Relaxed surfaces of W4V2O17 (P2/m)

Miller indices refer to the conventional cell with roughly a = 11.8 Å, b = 3.7 Å, c = 7.7 Å, beta = 97.4°. A slab's termination, or an adsorbate's site, needn't be the most stable one. Unless it was free, the lattice is the bulk crystal's, which may come from another functional.

A (100) slab (17 O, 2 V and 4 W atoms), relaxed in r2SCAN:
23
Lattice="3.6822 0 0 0 7.5327 0 0 0 26.2282" pbc="T T F"
O 1.841 4.838 7.327
W 1.841 5.14 8.992
O 1.841 6.963 8.965
O 0 1.217 9.173
O 1.841 3.144 9.422
O 0 5.026 9.578
W 1.841 1.334 9.651
O 1.841 5.287 11.221
O 1.841 1.09 11.317
V 0 5.008 11.691
O 0 3.531 12.178
O 0 6.047 13.114
O 0 1.03 14.05
V 0 7.086 14.537
O 1.841 3.471 14.911
O 1.841 6.807 15.007
W 1.841 3.227 16.577
O 0 7.068 16.65
O 1.841 1.417 16.807
O 0 3.344 17.055
W 1.841 6.954 17.237
O 1.841 5.13 17.263
O 1.841 7.256 18.901

A (011) slab (68 O, 8 V and 16 W atoms), relaxed in r2SCAN:
92
Lattice="8.3845 0 0 -1.3349 11.6713 0 0 0 27.7922" pbc="T T F"
O 0.064 3.42 6.581
O -0.132 8.318 7.326
O 3.491 10.644 7.767
O 5.152 3.869 7.983
O 0.641 5.639 8.042
O 2.381 3.549 8.222
W 0.584 3.661 8.166
O 4.726 8.214 8.422
W 0.46 7.358 8.596
V 4.552 10.02 8.734
O 0.255 1.928 8.825
O 5.922 11.082 8.951
O 2.085 7.968 9.093
W 4.084 3.463 9.257
O 4.216 1.767 9.394
O 3.606 5.777 9.407
O 7.716 4.136 9.602
V 7.92 0.759 9.927
W 3.884 7.416 9.877
O -0.674 7.452 9.975
O 3.885 9.63 10.32
O 5.338 3.984 10.66
O 0.696 0.21 10.807
O 5.341 7.179 10.891
O 6.743 1.562 11.027
O 2.771 3.744 10.967
O 1.452 10.383 11.212
W 7.055 3.939 11.306
O 2.875 7.817 11.602
O 6.683 9.458 11.636
V 2.797 9.942 11.849
O 0.317 3.205 11.905
O 7.218 5.537 11.941
W 6.995 7.81 11.879
O 3.726 11.386 12.256
O 0.361 7.767 12.427
W 2.115 3.204 12.54
O 2.514 1.56 12.553
V 6.103 1.051 12.759
O 6.228 3.07 12.946
O 1.765 5.504 12.895
W 2.079 7.174 13.232
O 7.37 0.439 13.417
O 6.148 7.512 13.439
O 2.351 9.312 13.513
O 3.712 3.771 13.628
O 3.637 6.976 14.164
O 4.997 1.435 14.279
O 1.2 3.234 14.353
O -0.022 10.308 14.375
W 5.27 3.573 14.56
O 1.12 7.677 14.846
O 5.584 5.243 14.897
V 1.246 9.696 15.033
O 4.834 9.187 15.239
W 5.234 7.543 15.252
O 6.988 2.979 15.365
O 2.288 11.032 15.536
V 4.552 0.805 15.943
W 0.353 2.937 15.913
O 0.13 5.209 15.851
O 7.031 7.541 15.887
O 0.666 1.288 16.157
O 4.474 2.93 16.19
W 0.293 6.807 16.486
O 5.897 0.364 16.58
O 4.578 7.003 16.825
O 0.606 9.184 16.766
O 2.008 3.567 16.901
O 6.653 10.536 16.985
O 2.011 6.763 17.132
O 3.464 1.117 17.473
O -0.361 3.295 17.817
W 3.465 3.331 17.915
V -0.571 9.988 17.865
O -0.368 6.61 18.19
O 3.743 4.97 18.385
O 3.133 8.979 18.399
W 3.265 7.284 18.535
O 5.263 2.778 18.699
O 0.092 11.336 18.841
O 7.094 8.819 18.968
V 2.797 0.727 19.059
W 6.889 3.388 19.197
O 2.623 2.532 19.37
W 6.764 7.085 19.626
O 4.968 7.197 19.571
O 6.707 5.108 19.751
O 2.197 6.878 19.809
O 3.857 0.103 20.025
O 7.481 2.428 20.466
O 7.284 7.326 21.211

A (10-1) slab (34 O, 4 V and 8 W atoms), relaxed in r2SCAN with the first 18 atoms held:
46
Lattice="3.6822 0 0 0 13.1285 0 0 0 28.9287" pbc="T T F"
O 0 3.622 11.706
W 1.841 4.093 12.042
O 1.841 8.585 12.157
O 1.841 5.767 12.478
O 0 11.214 12.994
O 1.841 3.39 13.688
O 0 7.318 13.73
W 1.841 7.745 13.777
O 1.841 0.624 14.056
O 1.841 9.035 14.873
W 1.841 1.914 15.152
O 0 2.341 15.198
O 1.841 6.269 15.241
O 0 11.574 15.934
O 1.841 3.892 16.451
O 1.841 1.074 16.772
W 1.841 5.566 16.887
O 0 6.037 17.223
O 1.841 5.274 7.3
O 1.841 10.088 8.543
W 1.841 5.756 8.918
O 0 1.887 9.241
O 0 6.053 9.16
O 1.841 7.653 9.493
O 1.841 4.332 10.028
W 1.841 9.351 10.069
O 0 9.672 10.528
V 0 1.763 10.793
O 1.841 11.19 11.027
O 0 0.061 11.184
O 1.841 2.051 11.256
V 0 11.466 11.478
V 0 11.322 17.451
O 1.841 7.608 17.673
O 0 9.598 17.745
O 1.841 11.598 17.902
V 0 7.896 18.136
O 0 13.115 18.401
W 1.841 0.308 18.86
O 1.841 5.327 18.901
O 1.841 2.007 19.436
O 0 7.772 19.687
O 0 3.606 19.768
W 1.841 3.903 20.011
O 1.841 12.7 20.386
O 1.841 4.385 21.629

A (001) slab (34 O, 4 V and 8 W atoms), relaxed in r2SCAN with the first 20 atoms held:
46
Lattice="3.6822 0 0 0 11.7474 0 0 0 29.0867" pbc="T T F"
O 1.841 10.937 11.875
V 0 11.468 12.064
W 1.841 8.811 12.38
O 0 9.389 12.388
O 0 5.198 12.827
O 1.841 3.136 12.865
W 1.841 4.82 13.032
O 1.841 7.186 12.974
O 0 0.445 13.437
O 1.841 9.554 14.244
O 1.841 5.052 14.842
O 0 2.414 15.65
O 1.841 7.42 16.112
W 1.841 9.786 16.055
O 1.841 11.47 16.221
O 0 9.408 16.259
O 0 5.217 16.698
W 1.841 5.795 16.707
V 0 3.138 17.023
O 1.841 3.668 17.212
O 1.841 3.808 7.518
O 1.841 9.038 7.483
O 0 1.33 8.124
O 1.841 6.193 8.254
W 1.841 7.954 8.776
W 1.841 4.478 9.107
O 0 7.837 9.103
O 0 4.026 9.405
V 0 2.045 9.504
O 1.841 2.512 9.804
O 1.841 8.63 10.578
O 0 0.811 10.732
O 1.841 5.16 10.954
O 1.841 9.446 18.133
O 0 2.047 18.354
O 1.841 5.976 18.508
O 1.841 0.346 19.282
V 0 0.814 19.583
O 0 10.58 19.682
O 0 6.769 19.984
W 1.841 10.127 19.98
W 1.841 6.652 20.31
O 1.841 8.413 20.832
O 0 1.528 20.963
O 1.841 5.568 21.604
O 1.841 10.797 21.568

A (201) slab (51 O, 6 V and 12 W atoms), relaxed in r2SCAN with the first 27 atoms held:
69
Lattice="3.6822 0 0 0 20.242 0 0 0 27.7107" pbc="T T F"
O 1.841 18.077 11.54
O 0 2.796 11.706
O 0 20.077 11.668
O 1.841 4.796 11.834
V 0 4.298 12.098
O 0 8.75 12.084
W 1.841 8.646 12.501
O 1.841 15.479 12.534
O 1.841 12.674 12.659
O 0 17.412 13.03
W 1.841 17.016 13.451
O 1.841 7.387 13.632
O 1.841 10.139 13.551
O 0 4.395 13.855
O 1.841 1.403 14.079
O 1.841 18.894 14.16
W 1.841 12.017 14.26
O 0 11.62 14.681
O 1.841 16.359 15.052
W 1.841 0.144 15.21
O 1.841 13.553 15.177
O 0 0.04 15.627
V 0 4.492 15.612
O 1.841 3.994 15.877
O 0 5.994 16.004
O 0 8.956 16.043
O 1.841 10.955 16.17
O 0 18.807 6.839
O 1.841 10.28 7.962
V 0 19.649 8.145
O 1.841 0.016 8.168
O 1.841 6.281 8.276
O 0 1.558 8.491
W 1.841 1.887 9.085
O 1.841 3.645 9.144
W 1.841 11.094 9.451
O 1.841 13.149 9.511
O 0 18.554 9.485
O 0 11.492 9.621
O 1.841 15.85 9.731
W 1.841 5.809 9.903
O 0 5.275 10.25
O 1.841 1.373 10.674
W 1.841 14.47 10.716
O 1.841 7.31 10.794
O 1.841 9.905 10.755
O 0 14.297 11.166
V 0 18.564 11.31
V 0 10.469 16.401
O 0 14.735 16.545
O 1.841 1.48 16.917
O 1.841 7.417 17.036
W 1.841 14.562 16.995
O 1.841 19.127 16.956
O 0 3.515 17.46
W 1.841 2.981 17.808
O 1.841 13.182 17.98
O 0 17.54 18.089
O 0 10.478 18.226
O 1.841 15.883 18.2
W 1.841 17.938 18.26
O 1.841 5.145 18.567
W 1.841 6.903 18.626
O 0 7.233 19.219
O 1.841 2.509 19.435
O 1.841 8.775 19.543
V 0 9.383 19.565
O 1.841 18.752 19.749
O 0 10.225 20.872

A (10-2) slab (51 O, 6 V and 12 W atoms), relaxed in r2SCAN with the first 25 atoms held:
69
Lattice="3.6822 0 0 0 23.7482 0 0 0 26.805" pbc="T T F"
O 1.841 15.126 11.214
O 1.841 18.326 11.894
O 1.841 7.083 11.979
O 0 9.841 12.042
O 1.841 12.576 12.347
V 0 0.118 12.597
O 1.841 0.563 12.944
O 0 2.194 12.943
W 1.841 14.122 13.035
O 0 14.545 12.959
W 1.841 2.74 13.133
O 1.841 4.469 13.08
O 0 22.302 13.402
O 1.841 16.385 13.725
W 1.841 18.115 13.672
O 0 6.31 13.845
W 1.841 6.733 13.77
O 0 18.661 13.862
O 1.841 20.292 13.861
V 0 20.737 14.207
O 1.841 8.279 14.458
O 0 11.014 14.762
O 1.841 13.772 14.826
O 1.841 2.529 14.91
O 1.841 5.728 15.591
O 0 12.156 7.31
O 1.841 14.545 7.62
O 1.841 7.065 8.165
O 1.841 1.716 8.419
V 0 12.141 8.862
O 1.841 16.495 8.936
O 1.841 19.338 8.944
O 0 3.498 9.159
O 0 10.479 9.32
W 1.841 14.547 9.339
W 1.841 3.07 9.439
O 1.841 12.506 9.363
O 0 14.019 9.548
O 1.841 5.068 9.948
W 1.841 6.857 9.853
W 1.841 17.979 9.946
O 0 7.301 10.171
O 1.841 8.917 10.269
O 0 17.837 10.323
V 0 9.268 10.602
O 1.841 2.451 11.113
O 0 23.583 11.07
O 1.841 18.404 15.692
O 0 21.02 15.735
V 0 11.586 16.203
O 0 3.018 16.482
O 1.841 11.938 16.536
O 0 13.553 16.634
W 1.841 2.876 16.859
O 1.841 15.786 16.857
W 1.841 13.997 16.952
O 0 6.836 17.257
O 1.841 8.349 17.442
W 1.841 17.785 17.366
W 1.841 6.308 17.466
O 0 10.376 17.485
O 0 17.357 17.646
O 1.841 1.516 17.861
O 1.841 4.36 17.869
V 0 8.714 17.943
O 1.841 19.139 18.386
O 1.841 13.789 18.64
O 1.841 6.309 19.185
O 0 8.699 19.495

A (20-3) slab (85 O, 10 V and 20 W atoms), relaxed in r2SCAN with the first 55 atoms held:
115
Lattice="3.6822 0 0 0 36.5331 0 0 0 28.7344" pbc="T T F"
O 1.841 12.765 11.711
W 1.841 6.527 11.809
O 0 22.087 11.753
O 0 14.388 11.876
O 0 10.72 11.964
O 0 7.051 12.053
W 1.841 14.912 12.12
O 1.841 8.674 12.218
O 1.841 16.638 12.243
O 0 35.885 12.175
O 1.841 24.777 12.333
O 1.841 2.09 12.518
O 1.841 30.543 12.465
V 0 9.081 12.607
O 0 26.674 13.142
O 0 18.392 13.19
W 1.841 18.82 13.158
W 1.841 26.245 13.174
V 0 35.984 13.725
O 1.841 6.443 13.814
O 1.841 14.522 13.867
O 1.841 20.289 13.999
O 1.841 28.428 14.089
O 1.841 36.391 14.114
O 0 9.18 14.156
W 1.841 30.154 14.211
O 0 1.481 14.279
O 0 34.346 14.367
W 1.841 2.005 14.523
O 0 30.678 14.456
O 1.841 3.731 14.645
O 0 22.979 14.578
O 1.841 32.301 14.62
O 1.841 11.87 14.736
O 1.841 17.636 14.867
O 1.841 25.716 14.92
V 0 32.708 15.01
O 0 13.767 15.544
O 0 5.485 15.593
W 1.841 5.913 15.561
W 1.841 13.339 15.576
V 0 23.077 16.127
O 1.841 30.069 16.217
O 1.841 1.616 16.27
O 1.841 7.382 16.402
O 1.841 15.521 16.492
O 1.841 23.484 16.517
W 1.841 17.247 16.614
O 0 32.806 16.559
O 0 25.107 16.682
O 0 21.439 16.77
O 0 17.771 16.858
W 1.841 25.631 16.926
O 0 10.072 16.981
O 1.841 19.394 17.023
O 0 24.732 7.222
O 1.841 14.203 7.356
O 1.841 19.738 7.585
O 1.841 27.085 7.719
O 0 15.99 8.142
W 1.841 15.521 8.419
V 0 24.589 8.767
O 1.841 17.513 9.08
O 0 22.885 9.085
W 1.841 19.285 9.22
O 1.841 28.916 9.208
O 1.841 24.902 9.299
W 1.841 26.957 9.433
O 0 19.675 9.632
O 0 26.398 9.604
O 1.841 31.664 9.722
O 1.841 1.598 9.771
O 0 12.234 9.779
O 1.841 21.258 9.953
O 1.841 6.798 10.119
O 1.841 14.842 10.054
V 0 21.599 10.278
W 1.841 30.172 10.509
O 0 3.32 10.65
W 1.841 2.861 10.906
O 0 29.94 10.869
V 0 12.343 11.333
O 1.841 27.44 11.333
O 1.841 19.204 11.41
O 1.841 4.735 11.745
O 1.841 27.424 16.989
O 1.841 12.955 17.324
O 1.841 4.719 17.401
V 0 19.815 17.401
W 1.841 29.298 17.828
O 0 2.219 17.866
O 0 28.839 18.085
W 1.841 1.986 18.225
V 0 10.56 18.456
O 1.841 25.361 18.615
O 1.841 17.317 18.68
O 1.841 10.901 18.781
O 1.841 0.495 19.013
O 0 19.925 18.955
O 1.841 30.56 18.964
O 0 5.761 19.131
O 0 12.484 19.103
W 1.841 5.201 19.301
O 1.841 7.256 19.436
O 1.841 3.243 19.527
W 1.841 12.873 19.514
O 0 9.274 19.65
O 1.841 14.646 19.654
V 0 7.57 19.967
W 1.841 16.637 20.316
O 0 16.169 20.592
O 1.841 5.074 21.015
O 1.841 12.421 21.149
O 1.841 17.956 21.379
O 0 7.426 21.512
